Relaxed structures from a DFT study of atomic H adsorbed on Mo(321) precovered with 7.8 H per nm²

They can include metastable forms and reference structures, such as a clean host or a free molecule. Learned potentials proposed many of the starting structures, and made any amorphous part.

A slab (H13Mo99), relaxed in rev-vdW-DF2 with the first 45 atoms held:
112
Lattice="13.6343 0 0 -5.9991 12.2436 0 0 0 22.5" pbc="T T F"
Mo 0 0 6
Mo 2.363 1.36 6
Mo 4.727 2.721 6
Mo 7.09 4.081 6
Mo 9.453 5.442 6
Mo -1.818 6.802 6
Mo 0.545 8.162 6
Mo 2.909 9.523 6
Mo 5.272 10.883 6
Mo 9.271 0.291 6.841
Mo 11.635 1.652 6.841
Mo 0.364 3.012 6.841
Mo 2.727 4.373 6.841
Mo 5.09 5.733 6.841
Mo 7.453 7.093 6.841
Mo -3.818 8.454 6.841
Mo -1.454 9.814 6.841
Mo 0.909 11.175 6.841
Mo 4.908 0.583 7.683
Mo 7.272 1.943 7.683
Mo 9.635 3.304 7.683
Mo -1.636 4.664 7.683
Mo 0.727 6.025 7.683
Mo 3.09 7.385 7.683
Mo 5.454 8.745 7.683
Mo 7.817 10.106 7.683
Mo -3.454 11.466 7.683
Mo 0.545 0.875 8.525
Mo 2.909 2.235 8.525
Mo 5.272 3.595 8.525
Mo 7.635 4.956 8.525
Mo 9.998 6.316 8.525
Mo -1.272 7.677 8.525
Mo 1.091 9.037 8.525
Mo 3.454 10.397 8.525
Mo 5.817 11.758 8.525
Mo 9.817 1.166 9.366
Mo 12.18 2.526 9.366
Mo 0.909 3.887 9.366
Mo 3.272 5.247 9.366
Mo 5.636 6.608 9.366
Mo 7.999 7.968 9.366
Mo -3.272 9.328 9.366
Mo -0.909 10.689 9.366
Mo 1.454 12.049 9.366
Mo 3.081 0.113 10.223
Mo 5.447 1.472 10.22
Mo 7.817 2.834 10.216
Mo 10.182 4.19 10.22
Mo -1.087 5.55 10.217
Mo 1.276 6.912 10.221
Mo 3.642 8.281 10.223
Mo 6.002 9.642 10.228
Mo -5.278 11.001 10.224
Mo 12.381 0.427 11.072
Mo 1.11 1.783 11.072
Mo 3.477 3.142 11.065
Mo 5.842 4.502 11.065
Mo 8.207 5.86 11.064
Mo -3.064 7.214 11.066
Mo -0.701 8.575 11.061
Mo 1.659 9.944 11.065
Mo 4.022 11.31 11.072
Mo 7.99 0.687 11.882
Mo 10.357 2.057 11.881
Mo -0.904 3.42 11.879
Mo 1.463 4.77 11.887
Mo 3.84 6.148 11.899
Mo 6.206 7.507 11.907
Mo 8.568 8.87 11.899
Mo -2.722 10.207 11.866
Mo -0.372 11.565 11.875
Mo 3.677 0.926 12.785
Mo 6.034 2.296 12.754
Mo 8.378 3.644 12.791
Mo 10.773 5.001 12.778
Mo -0.491 6.375 12.785
Mo 1.859 7.751 12.762
Mo 4.182 9.112 12.79
Mo 6.564 10.46 12.785
Mo -4.689 11.823 12.779
Mo 12.857 1.278 13.509
Mo 1.592 2.633 13.509
Mo 3.991 3.951 13.481
Mo 6.304 5.306 13.494
Mo 8.693 6.676 13.502
Mo -2.577 8.052 13.503
Mo -0.195 9.411 13.469
Mo 2.107 10.799 13.479
Mo 4.492 12.163 13.503
Mo 6.749 8.286 14.238
Mo -4.489 9.661 14.241
Mo 6.16 0.133 14.323
H 0.954 0.887 14.269
Mo 8.511 1.517 14.33
H 3.326 2.24 14.279
Mo 10.901 2.852 14.336
Mo -0.361 4.21 14.337
H 8.033 4.951 14.291
Mo 1.997 5.57 14.316
H 10.42 6.307 14.278
Mo 4.364 6.915 14.26
H -0.845 7.674 14.277
H 3.835 10.419 14.264
Mo -2.173 11.004 14.308
H 6.22 11.788 14.271
H 7.254 0.967 15.627
H 9.678 2.26 15.642
H -1.615 3.678 15.641
H 0.746 5.072 15.629
H 3.171 6.342 15.602
H -1.073 11.796 15.642

A slab (H13Mo99), relaxed in rev-vdW-DF2 with the first 45 atoms held:
112
Lattice="13.6343 0 0 -5.9991 12.2436 0 0 0 22.5" pbc="T T F"
Mo 0 0 6
Mo 2.363 1.36 6
Mo 4.727 2.721 6
Mo 7.09 4.081 6
Mo 9.453 5.442 6
Mo -1.818 6.802 6
Mo 0.545 8.162 6
Mo 2.909 9.523 6
Mo 5.272 10.883 6
Mo 9.271 0.291 6.841
Mo 11.635 1.652 6.841
Mo 0.364 3.012 6.841
Mo 2.727 4.373 6.841
Mo 5.09 5.733 6.841
Mo 7.453 7.093 6.841
Mo -3.818 8.454 6.841
Mo -1.454 9.814 6.841
Mo 0.909 11.175 6.841
Mo 4.908 0.583 7.683
Mo 7.272 1.943 7.683
Mo 9.635 3.304 7.683
Mo -1.636 4.664 7.683
Mo 0.727 6.025 7.683
Mo 3.09 7.385 7.683
Mo 5.454 8.745 7.683
Mo 7.817 10.106 7.683
Mo -3.454 11.466 7.683
Mo 0.545 0.875 8.525
Mo 2.909 2.235 8.525
Mo 5.272 3.595 8.525
Mo 7.635 4.956 8.525
Mo 9.998 6.316 8.525
Mo -1.272 7.677 8.525
Mo 1.091 9.037 8.525
Mo 3.454 10.397 8.525
Mo 5.817 11.758 8.525
Mo 9.817 1.166 9.366
Mo 12.18 2.526 9.366
Mo 0.909 3.887 9.366
Mo 3.272 5.247 9.366
Mo 5.636 6.608 9.366
Mo 7.999 7.968 9.366
Mo -3.272 9.328 9.366
Mo -0.909 10.689 9.366
Mo 1.454 12.049 9.366
Mo 3.088 0.116 10.221
Mo 5.447 1.476 10.222
Mo 7.812 2.835 10.222
Mo 10.172 4.194 10.219
Mo -1.095 5.556 10.22
Mo 1.268 6.918 10.222
Mo 3.631 8.277 10.223
Mo 5.996 9.638 10.223
Mo -5.279 10.997 10.225
Mo 12.383 0.418 11.068
Mo 1.11 1.78 11.072
Mo 3.476 3.14 11.069
Mo 5.836 4.502 11.069
Mo 8.204 5.86 11.069
Mo -3.069 7.218 11.062
Mo -0.706 8.582 11.071
Mo 1.657 9.943 11.067
Mo 4.019 11.303 11.073
Mo 7.991 0.697 11.871
Mo 10.356 2.045 11.888
Mo -0.919 3.411 11.869
Mo 1.442 4.77 11.886
Mo 3.808 6.133 11.871
Mo 6.175 7.491 11.887
Mo 8.542 8.849 11.875
Mo -2.736 10.212 11.874
Mo -0.37 11.568 11.888
Mo 3.647 0.929 12.794
Mo 6.04 2.287 12.772
Mo 8.381 3.654 12.789
Mo 10.768 5.011 12.77
Mo -0.531 6.383 12.767
Mo 1.833 7.72 12.797
Mo 4.213 9.096 12.761
Mo 6.563 10.443 12.801
Mo -4.688 11.812 12.766
Mo 12.887 1.256 13.475
Mo 1.561 2.624 13.481
Mo 3.979 3.975 13.472
Mo 6.289 5.348 13.481
Mo 8.706 6.697 13.47
Mo -2.589 8.053 13.46
Mo -0.256 9.433 13.482
Mo 2.156 10.775 13.477
Mo 4.471 12.146 13.483
Mo 6.177 0.157 14.324
Mo 8.537 1.486 14.33
H 3.301 2.248 14.261
Mo 10.899 2.872 14.322
Mo -0.38 4.226 14.321
H 8.031 4.964 14.256
Mo 1.981 5.592 14.323
Mo 4.362 6.937 14.325
Mo 6.711 8.313 14.326
H 1.484 9.055 14.261
Mo -4.538 9.649 14.321
Mo -2.188 11.027 14.331
H 6.215 11.774 14.261
H 7.346 0.858 15.646
H 9.631 2.357 15.621
H -1.583 3.611 15.636
H 0.721 5.065 15.624
H 3.158 6.307 15.634
H 5.441 7.805 15.627
H 7.891 9.032 15.633
H -3.415 10.437 15.636
H -1.078 11.865 15.629

A slab (H13Mo99), relaxed in rev-vdW-DF2 with the first 45 atoms held:
112
Lattice="13.6343 0 0 -5.9991 12.2436 0 0 0 22.5" pbc="T T F"
Mo 0 0 6
Mo 2.363 1.36 6
Mo 4.727 2.721 6
Mo 7.09 4.081 6
Mo 9.453 5.442 6
Mo -1.818 6.802 6
Mo 0.545 8.162 6
Mo 2.909 9.523 6
Mo 5.272 10.883 6
Mo 9.271 0.291 6.841
Mo 11.635 1.652 6.841
Mo 0.364 3.012 6.841
Mo 2.727 4.373 6.841
Mo 5.09 5.733 6.841
Mo 7.453 7.093 6.841
Mo -3.818 8.454 6.841
Mo -1.454 9.814 6.841
Mo 0.909 11.175 6.841
Mo 4.908 0.583 7.683
Mo 7.272 1.943 7.683
Mo 9.635 3.304 7.683
Mo -1.636 4.664 7.683
Mo 0.727 6.025 7.683
Mo 3.09 7.385 7.683
Mo 5.454 8.745 7.683
Mo 7.817 10.106 7.683
Mo -3.454 11.466 7.683
Mo 0.545 0.875 8.525
Mo 2.909 2.235 8.525
Mo 5.272 3.595 8.525
Mo 7.635 4.956 8.525
Mo 9.998 6.316 8.525
Mo -1.272 7.677 8.525
Mo 1.091 9.037 8.525
Mo 3.454 10.397 8.525
Mo 5.817 11.758 8.525
Mo 9.817 1.166 9.366
Mo 12.18 2.526 9.366
Mo 0.909 3.887 9.366
Mo 3.272 5.247 9.366
Mo 5.636 6.608 9.366
Mo 7.999 7.968 9.366
Mo -3.272 9.328 9.366
Mo -0.909 10.689 9.366
Mo 1.454 12.049 9.366
Mo 3.088 0.115 10.216
Mo 5.445 1.472 10.225
Mo 7.813 2.836 10.22
Mo 10.176 4.192 10.219
Mo -1.089 5.556 10.221
Mo 1.269 6.915 10.225
Mo 3.633 8.275 10.221
Mo 5.999 9.636 10.224
Mo -5.28 11.002 10.22
Mo 12.383 0.421 11.065
Mo 1.111 1.782 11.07
Mo 3.476 3.14 11.065
Mo 5.835 4.5 11.068
Mo 8.206 5.865 11.067
Mo -3.066 7.218 11.065
Mo -0.704 8.582 11.068
Mo 1.658 9.942 11.067
Mo 4.022 11.303 11.072
Mo 7.989 0.694 11.87
Mo 10.355 2.044 11.889
Mo -0.915 3.415 11.871
Mo 1.451 4.771 11.889
Mo 3.819 6.131 11.871
Mo 6.183 7.491 11.893
Mo 8.559 8.867 11.899
Mo -2.73 10.213 11.864
Mo -0.374 11.565 11.889
Mo 3.646 0.928 12.796
Mo 6.038 2.291 12.76
Mo 8.376 3.653 12.788
Mo 10.76 5.005 12.769
Mo -0.532 6.368 12.79
Mo 1.861 7.72 12.789
Mo 4.222 9.101 12.763
Mo 6.554 10.459 12.798
Mo -4.692 11.823 12.754
Mo 12.883 1.26 13.478
Mo 1.562 2.624 13.481
Mo 3.98 3.977 13.477
Mo 6.289 5.347 13.486
Mo 8.714 6.668 13.475
Mo -2.609 8.054 13.476
Mo -0.225 9.429 13.501
Mo 2.161 10.772 13.475
Mo 4.47 12.151 13.482
Mo 6.158 0.133 14.323
Mo 8.518 1.483 14.324
H 3.3 2.253 14.262
Mo 10.894 2.874 14.322
Mo -0.376 4.211 14.328
H 8.02 4.955 14.277
Mo 2 5.577 14.329
Mo 4.371 6.937 14.329
H -0.883 7.673 14.269
Mo 6.716 8.306 14.32
H 1.506 9.054 14.271
Mo -4.528 9.649 14.26
Mo -2.178 11.052 14.313
H 6.211 11.781 14.264
H 7.298 0.889 15.631
H 9.615 2.36 15.612
H -1.575 3.593 15.642
H 0.742 5.043 15.628
H 3.155 6.333 15.639
H 5.469 7.789 15.628
H 7.917 9.043 15.602
H -1.079 11.844 15.654

A slab (H13Mo99), relaxed in rev-vdW-DF2 with the first 45 atoms held:
112
Lattice="13.6343 0 0 -5.9991 12.2436 0 0 0 22.5" pbc="T T F"
Mo 0 0 6
Mo 2.363 1.36 6
Mo 4.727 2.721 6
Mo 7.09 4.081 6
Mo 9.453 5.442 6
Mo -1.818 6.802 6
Mo 0.545 8.162 6
Mo 2.909 9.523 6
Mo 5.272 10.883 6
Mo 9.271 0.291 6.841
Mo 11.635 1.652 6.841
Mo 0.364 3.012 6.841
Mo 2.727 4.373 6.841
Mo 5.09 5.733 6.841
Mo 7.453 7.093 6.841
Mo -3.818 8.454 6.841
Mo -1.454 9.814 6.841
Mo 0.909 11.175 6.841
Mo 4.908 0.583 7.683
Mo 7.272 1.943 7.683
Mo 9.635 3.304 7.683
Mo -1.636 4.664 7.683
Mo 0.727 6.025 7.683
Mo 3.09 7.385 7.683
Mo 5.454 8.745 7.683
Mo 7.817 10.106 7.683
Mo -3.454 11.466 7.683
Mo 0.545 0.875 8.525
Mo 2.909 2.235 8.525
Mo 5.272 3.595 8.525
Mo 7.635 4.956 8.525
Mo 9.998 6.316 8.525
Mo -1.272 7.677 8.525
Mo 1.091 9.037 8.525
Mo 3.454 10.397 8.525
Mo 5.817 11.758 8.525
Mo 9.817 1.166 9.366
Mo 12.18 2.526 9.366
Mo 0.909 3.887 9.366
Mo 3.272 5.247 9.366
Mo 5.636 6.608 9.366
Mo 7.999 7.968 9.366
Mo -3.272 9.328 9.366
Mo -0.909 10.689 9.366
Mo 1.454 12.049 9.366
Mo 3.084 0.113 10.212
Mo 5.45 1.474 10.217
Mo 7.814 2.834 10.222
Mo 10.176 4.195 10.223
Mo -1.091 5.559 10.225
Mo 1.268 6.919 10.229
Mo 3.63 8.277 10.223
Mo 5.988 9.634 10.218
Mo -5.282 10.994 10.215
Mo 12.385 0.415 11.06
Mo 1.114 1.775 11.061
Mo 3.474 3.137 11.06
Mo 5.836 4.499 11.067
Mo 8.201 5.857 11.066
Mo -3.072 7.22 11.07
Mo -0.709 8.585 11.073
Mo 1.654 9.946 11.076
Mo 4.022 11.301 11.068
Mo 7.985 0.696 11.88
Mo 10.357 2.047 11.873
Mo -0.913 3.406 11.876
Mo 1.45 4.767 11.878
Mo 3.813 6.13 11.876
Mo 6.179 7.484 11.887
Mo 8.532 8.85 11.868
Mo -2.747 10.207 11.88
Mo -0.383 11.576 11.876
Mo 3.65 0.937 12.765
Mo 6.009 2.297 12.763
Mo 8.377 3.64 12.791
Mo 10.756 5.006 12.765
Mo -0.539 6.359 12.796
Mo 1.85 7.714 12.786
Mo 4.22 9.09 12.785
Mo 6.595 10.455 12.771
Mo -4.704 11.827 12.766
Mo 12.866 1.249 13.454
Mo 1.586 2.609 13.456
Mo 3.948 3.973 13.457
Mo 6.283 5.348 13.482
Mo 8.698 6.691 13.473
Mo -2.62 8.065 13.477
Mo -0.228 9.434 13.498
Mo 2.135 10.789 13.499
Mo 4.53 12.136 13.464
Mo 6.143 0.155 14.315
Mo 8.514 1.495 14.316
Mo 10.906 2.848 14.314
Mo -0.367 4.22 14.321
H 8.023 4.961 14.257
Mo 2.014 5.569 14.328
Mo 4.373 6.931 14.337
H -0.886 7.692 14.258
Mo 6.722 8.308 14.327
H 1.499 9.051 14.264
Mo -4.565 9.659 14.32
H 3.873 10.413 14.264
Mo -2.217 11.046 14.317
H 7.261 0.97 15.619
H 9.671 2.266 15.616
H -1.603 3.639 15.624
H 0.796 4.96 15.633
H 3.164 6.314 15.647
H 5.466 7.785 15.637
H 7.878 9.038 15.642
H -3.471 10.507 15.62
H -1.089 11.834 15.625

A slab (H14Mo99), relaxed in rev-vdW-DF2 with the first 45 atoms held:
113
Lattice="13.6343 0 0 -5.9991 12.2436 0 0 0 22.5" pbc="T T F"
Mo 0 0 6
Mo 2.363 1.36 6
Mo 4.727 2.721 6
Mo 7.09 4.081 6
Mo 9.453 5.442 6
Mo -1.818 6.802 6
Mo 0.545 8.162 6
Mo 2.909 9.523 6
Mo 5.272 10.883 6
Mo 9.271 0.291 6.841
Mo 11.635 1.652 6.841
Mo 0.364 3.012 6.841
Mo 2.727 4.373 6.841
Mo 5.09 5.733 6.841
Mo 7.453 7.093 6.841
Mo -3.818 8.454 6.841
Mo -1.454 9.814 6.841
Mo 0.909 11.175 6.841
Mo 4.908 0.583 7.683
Mo 7.272 1.943 7.683
Mo 9.635 3.304 7.683
Mo -1.636 4.664 7.683
Mo 0.727 6.025 7.683
Mo 3.09 7.385 7.683
Mo 5.454 8.745 7.683
Mo 7.817 10.106 7.683
Mo -3.454 11.466 7.683
Mo 0.545 0.875 8.525
Mo 2.909 2.235 8.525
Mo 5.272 3.595 8.525
Mo 7.635 4.956 8.525
Mo 9.998 6.316 8.525
Mo -1.272 7.677 8.525
Mo 1.091 9.037 8.525
Mo 3.454 10.397 8.525
Mo 5.817 11.758 8.525
Mo 9.817 1.166 9.366
Mo 12.18 2.526 9.366
Mo 0.909 3.887 9.366
Mo 3.272 5.247 9.366
Mo 5.636 6.608 9.366
Mo 7.999 7.968 9.366
Mo -3.272 9.328 9.366
Mo -0.909 10.689 9.366
Mo 1.454 12.049 9.366
Mo 3.085 0.113 10.222
Mo 5.449 1.475 10.221
Mo 7.811 2.835 10.221
Mo 10.178 4.196 10.22
Mo -1.098 5.555 10.222
Mo 1.269 6.916 10.22
Mo 3.631 8.277 10.221
Mo 5.997 9.639 10.224
Mo -5.278 10.998 10.225
Mo 12.383 0.423 11.073
Mo 1.112 1.779 11.067
Mo 3.476 3.14 11.07
Mo 5.84 4.5 11.066
Mo 8.201 5.862 11.07
Mo -3.068 7.22 11.066
Mo -0.708 8.581 11.068
Mo 1.66 9.941 11.068
Mo 4.018 11.303 11.066
Mo 7.991 0.69 11.87
Mo 10.354 2.051 11.883
Mo -0.912 3.409 11.883
Mo 1.448 4.777 11.869
Mo 3.813 6.125 11.887
Mo 6.174 7.497 11.869
Mo 8.54 8.851 11.889
Mo -2.729 10.212 11.87
Mo -0.367 11.57 11.885
Mo 3.674 0.937 12.762
Mo 6.019 2.281 12.799
Mo 8.399 3.654 12.76
Mo 10.742 5.007 12.792
Mo -0.502 6.37 12.765
Mo 1.833 7.733 12.789
Mo 4.218 9.088 12.771
Mo 6.555 10.451 12.786
Mo -4.685 11.799 12.79
Mo 12.861 1.272 13.502
Mo 1.616 2.612 13.476
Mo 3.93 3.985 13.481
Mo 6.342 5.336 13.475
Mo 8.652 6.702 13.482
Mo -2.566 8.055 13.473
Mo -0.259 9.427 13.482
Mo 2.159 10.775 13.472
Mo 4.472 12.149 13.479
Mo 6.167 0.148 14.326
H 0.964 0.889 14.266
Mo 8.543 1.493 14.325
Mo 10.891 2.871 14.331
H 5.672 3.607 14.26
Mo -0.371 4.22 14.321
Mo 1.99 5.568 14.326
H 10.392 6.325 14.259
Mo 4.355 6.956 14.32
Mo 6.719 8.291 14.327
H 1.482 9.04 14.256
Mo -4.546 9.659 14.328
Mo -2.178 11.015 14.327
H 6.202 11.76 14.255
H 7.348 0.858 15.637
H 9.63 2.342 15.631
H -1.611 3.676 15.631
H 0.776 4.973 15.635
H 3.08 6.447 15.616
H 5.523 7.667 15.639
H 7.823 9.141 15.626
H -3.384 10.399 15.638
H -1.099 11.882 15.628

A slab (H14Mo99), relaxed in rev-vdW-DF2 with the first 45 atoms held:
113
Lattice="13.6343 0 0 -5.9991 12.2436 0 0 0 22.5" pbc="T T F"
Mo 0 0 6
Mo 2.363 1.36 6
Mo 4.727 2.721 6
Mo 7.09 4.081 6
Mo 9.453 5.442 6
Mo -1.818 6.802 6
Mo 0.545 8.162 6
Mo 2.909 9.523 6
Mo 5.272 10.883 6
Mo 9.271 0.291 6.841
Mo 11.635 1.652 6.841
Mo 0.364 3.012 6.841
Mo 2.727 4.373 6.841
Mo 5.09 5.733 6.841
Mo 7.453 7.093 6.841
Mo -3.818 8.454 6.841
Mo -1.454 9.814 6.841
Mo 0.909 11.175 6.841
Mo 4.908 0.583 7.683
Mo 7.272 1.943 7.683
Mo 9.635 3.304 7.683
Mo -1.636 4.664 7.683
Mo 0.727 6.025 7.683
Mo 3.09 7.385 7.683
Mo 5.454 8.745 7.683
Mo 7.817 10.106 7.683
Mo -3.454 11.466 7.683
Mo 0.545 0.875 8.525
Mo 2.909 2.235 8.525
Mo 5.272 3.595 8.525
Mo 7.635 4.956 8.525
Mo 9.998 6.316 8.525
Mo -1.272 7.677 8.525
Mo 1.091 9.037 8.525
Mo 3.454 10.397 8.525
Mo 5.817 11.758 8.525
Mo 9.817 1.166 9.366
Mo 12.18 2.526 9.366
Mo 0.909 3.887 9.366
Mo 3.272 5.247 9.366
Mo 5.636 6.608 9.366
Mo 7.999 7.968 9.366
Mo -3.272 9.328 9.366
Mo -0.909 10.689 9.366
Mo 1.454 12.049 9.366
Mo 3.085 0.115 10.221
Mo 5.448 1.475 10.221
Mo 7.815 2.836 10.22
Mo 10.173 4.194 10.222
Mo -1.094 5.556 10.22
Mo 1.268 6.917 10.221
Mo 3.634 8.279 10.224
Mo 5.993 9.637 10.225
Mo -5.278 10.996 10.222
Mo 12.383 0.419 11.067
Mo 1.113 1.78 11.07
Mo 3.477 3.14 11.066
Mo 5.837 4.502 11.07
Mo 8.203 5.86 11.066
Mo -3.071 7.221 11.068
Mo -0.703 8.58 11.068
Mo 1.655 9.943 11.066
Mo 4.021 11.307 11.074
Mo 7.99 0.69 11.883
Mo 10.359 2.049 11.883
Mo -0.915 3.417 11.869
Mo 1.45 4.765 11.887
Mo 3.811 6.137 11.869
Mo 6.177 7.491 11.889
Mo 8.542 8.852 11.87
Mo -2.73 10.21 11.885
Mo -0.372 11.573 11.87
Mo 3.656 0.92 12.799
Mo 6.036 2.294 12.76
Mo 8.379 3.647 12.792
Mo 10.769 5.009 12.765
Mo -0.531 6.373 12.789
Mo 1.855 7.727 12.771
Mo 4.192 9.09 12.786
Mo 6.586 10.438 12.79
Mo -4.688 11.82 12.762
Mo 12.887 1.252 13.476
Mo 1.567 2.625 13.481
Mo 3.979 3.976 13.476
Mo 6.288 5.342 13.482
Mo 8.705 6.695 13.474
Mo -2.622 8.067 13.482
Mo -0.204 9.415 13.472
Mo 2.108 10.788 13.479
Mo 4.499 12.156 13.502
Mo 6.181 0.133 14.325
Mo 8.527 1.511 14.331
H 3.309 2.247 14.26
Mo 10.9 2.86 14.321
Mo -0.373 4.208 14.326
H 8.029 4.965 14.259
Mo 1.992 5.596 14.32
Mo 4.356 6.931 14.327
H -0.881 7.68 14.257
Mo 6.726 8.299 14.328
Mo -4.541 9.655 14.327
H 3.839 10.4 14.255
Mo -2.195 11.031 14.326
H 6.236 11.772 14.266
H 7.267 0.984 15.631
H 9.66 2.316 15.631
H -1.587 3.613 15.635
H 0.717 5.087 15.616
H 3.16 6.307 15.639
H 5.46 7.781 15.626
H 7.887 9.038 15.638
H -3.462 10.523 15.628
H -1.013 11.74 15.637

A slab (H14Mo99), relaxed in rev-vdW-DF2 with the first 45 atoms held:
113
Lattice="13.6343 0 0 -5.9991 12.2436 0 0 0 22.5" pbc="T T F"
Mo 0 0 6
Mo 2.363 1.36 6
Mo 4.727 2.721 6
Mo 7.09 4.081 6
Mo 9.453 5.442 6
Mo -1.818 6.802 6
Mo 0.545 8.162 6
Mo 2.909 9.523 6
Mo 5.272 10.883 6
Mo 9.271 0.291 6.841
Mo 11.635 1.652 6.841
Mo 0.364 3.012 6.841
Mo 2.727 4.373 6.841
Mo 5.09 5.733 6.841
Mo 7.453 7.093 6.841
Mo -3.818 8.454 6.841
Mo -1.454 9.814 6.841
Mo 0.909 11.175 6.841
Mo 4.908 0.583 7.683
Mo 7.272 1.943 7.683
Mo 9.635 3.304 7.683
Mo -1.636 4.664 7.683
Mo 0.727 6.025 7.683
Mo 3.09 7.385 7.683
Mo 5.454 8.745 7.683
Mo 7.817 10.106 7.683
Mo -3.454 11.466 7.683
Mo 0.545 0.875 8.525
Mo 2.909 2.235 8.525
Mo 5.272 3.595 8.525
Mo 7.635 4.956 8.525
Mo 9.998 6.316 8.525
Mo -1.272 7.677 8.525
Mo 1.091 9.037 8.525
Mo 3.454 10.397 8.525
Mo 5.817 11.758 8.525
Mo 9.817 1.166 9.366
Mo 12.18 2.526 9.366
Mo 0.909 3.887 9.366
Mo 3.272 5.247 9.366
Mo 5.636 6.608 9.366
Mo 7.999 7.968 9.366
Mo -3.272 9.328 9.366
Mo -0.909 10.689 9.366
Mo 1.454 12.049 9.366
Mo 3.085 0.115 10.219
Mo 5.447 1.474 10.219
Mo 7.812 2.832 10.219
Mo 10.17 4.191 10.217
Mo -1.094 5.555 10.218
Mo 1.27 6.92 10.223
Mo 3.633 8.278 10.226
Mo 5.994 9.636 10.225
Mo -5.281 10.996 10.223
Mo 12.383 0.416 11.066
Mo 1.111 1.778 11.068
Mo 3.476 3.14 11.066
Mo 5.836 4.501 11.067
Mo 8.203 5.858 11.064
Mo -3.069 7.215 11.06
Mo -0.708 8.58 11.067
Mo 1.652 9.945 11.069
Mo 4.018 11.304 11.076
Mo 7.988 0.695 11.877
Mo 10.356 2.047 11.881
Mo -0.921 3.408 11.867
Mo 1.442 4.767 11.884
Mo 3.809 6.136 11.87
Mo 6.181 7.488 11.887
Mo 8.547 8.845 11.872
Mo -2.737 10.208 11.871
Mo -0.376 11.567 11.882
Mo 3.648 0.927 12.791
Mo 6.035 2.289 12.762
Mo 8.383 3.649 12.786
Mo 10.77 5.01 12.763
Mo -0.536 6.378 12.766
Mo 1.825 7.714 12.79
Mo 4.21 9.079 12.778
Mo 6.588 10.438 12.792
Mo -4.684 11.812 12.766
Mo 12.889 1.251 13.47
Mo 1.564 2.623 13.477
Mo 3.975 3.97 13.471
Mo 6.288 5.34 13.479
Mo 8.702 6.692 13.47
Mo -2.594 8.048 13.459
Mo -0.259 9.429 13.477
Mo 2.128 10.788 13.502
Mo 4.496 12.146 13.5
Mo 6.17 0.155 14.328
Mo 8.521 1.492 14.327
H 3.304 2.246 14.261
Mo 10.892 2.851 14.317
Mo -0.387 4.222 14.315
H 8.032 4.959 14.254
Mo 1.978 5.591 14.32
Mo 4.366 6.917 14.328
Mo 6.726 8.296 14.329
H 1.473 9.052 14.258
Mo -4.538 9.64 14.322
H 3.855 10.396 14.262
Mo -2.191 11.022 14.328
H 6.236 11.769 14.264
H 7.296 0.933 15.644
H 9.634 2.335 15.621
H -1.615 3.644 15.623
H 0.715 5.062 15.618
H 3.163 6.289 15.636
H 5.449 7.795 15.626
H 7.888 9.038 15.638
H -3.416 10.431 15.635
H -1.077 11.843 15.633

A slab (H14Mo99), relaxed in rev-vdW-DF2 with the first 45 atoms held:
113
Lattice="13.6343 0 0 -5.9991 12.2436 0 0 0 22.5" pbc="T T F"
Mo 0 0 6
Mo 2.363 1.36 6
Mo 4.727 2.721 6
Mo 7.09 4.081 6
Mo 9.453 5.442 6
Mo -1.818 6.802 6
Mo 0.545 8.162 6
Mo 2.909 9.523 6
Mo 5.272 10.883 6
Mo 9.271 0.291 6.841
Mo 11.635 1.652 6.841
Mo 0.364 3.012 6.841
Mo 2.727 4.373 6.841
Mo 5.09 5.733 6.841
Mo 7.453 7.093 6.841
Mo -3.818 8.454 6.841
Mo -1.454 9.814 6.841
Mo 0.909 11.175 6.841
Mo 4.908 0.583 7.683
Mo 7.272 1.943 7.683
Mo 9.635 3.304 7.683
Mo -1.636 4.664 7.683
Mo 0.727 6.025 7.683
Mo 3.09 7.385 7.683
Mo 5.454 8.745 7.683
Mo 7.817 10.106 7.683
Mo -3.454 11.466 7.683
Mo 0.545 0.875 8.525
Mo 2.909 2.235 8.525
Mo 5.272 3.595 8.525
Mo 7.635 4.956 8.525
Mo 9.998 6.316 8.525
Mo -1.272 7.677 8.525
Mo 1.091 9.037 8.525
Mo 3.454 10.397 8.525
Mo 5.817 11.758 8.525
Mo 9.817 1.166 9.366
Mo 12.18 2.526 9.366
Mo 0.909 3.887 9.366
Mo 3.272 5.247 9.366
Mo 5.636 6.608 9.366
Mo 7.999 7.968 9.366
Mo -3.272 9.328 9.366
Mo -0.909 10.689 9.366
Mo 1.454 12.049 9.366
Mo 3.091 0.113 10.219
Mo 5.451 1.473 10.225
Mo 7.815 2.833 10.222
Mo 10.178 4.196 10.22
Mo -1.089 5.555 10.225
Mo 1.266 6.92 10.223
Mo 3.629 8.274 10.216
Mo 5.992 9.634 10.223
Mo -5.278 10.999 10.22
Mo 12.383 0.418 11.064
Mo 1.11 1.786 11.068
Mo 3.478 3.137 11.069
Mo 5.839 4.499 11.067
Mo 8.204 5.859 11.068
Mo -3.068 7.222 11.066
Mo -0.706 8.587 11.072
Mo 1.658 9.944 11.066
Mo 4.021 11.302 11.068
Mo 8 0.697 11.871
Mo 10.366 2.042 11.887
Mo -0.91 3.416 11.876
Mo 1.469 4.784 11.912
Mo 3.82 6.131 11.858
Mo 6.17 7.488 11.885
Mo 8.534 8.848 11.87
Mo -2.737 10.212 11.883
Mo -0.363 11.575 11.883
Mo 3.646 0.918 12.789
Mo 6.045 2.276 12.785
Mo 8.408 3.65 12.783
Mo 10.77 5.011 12.773
Mo -0.543 6.383 12.784
Mo 1.86 7.732 12.78
Mo 4.22 9.099 12.765
Mo 6.564 10.447 12.788
Mo -4.695 11.814 12.758
Mo 12.887 1.252 13.479
Mo 1.566 2.594 13.488
Mo 3.96 3.98 13.497
Mo 6.315 5.347 13.504
Mo 8.709 6.691 13.468
Mo -2.62 8.073 13.477
Mo -0.231 9.438 13.504
Mo 2.16 10.774 13.477
Mo 4.473 12.149 13.484
Mo 6.181 0.126 14.328
Mo 8.556 1.474 14.333
H 3.303 2.235 14.264
Mo 10.913 2.875 14.326
H 5.687 3.6 14.271
Mo -0.368 4.203 14.323
H 8.052 4.958 14.264
Mo 2.018 5.568 14.266
Mo 4.383 6.958 14.314
H -0.886 7.691 14.256
Mo 6.694 8.291 14.325
H 1.506 9.054 14.268
Mo -4.56 9.653 14.321
Mo -2.202 11.037 14.331
H 6.219 11.764 14.258
H 7.339 0.874 15.641
H 9.627 2.381 15.619
H -1.55 3.586 15.646
H 0.778 5.039 15.598
H 7.85 9.046 15.623
H -3.466 10.497 15.625
H -1.055 11.817 15.637
H 5.441 7.798 15.655
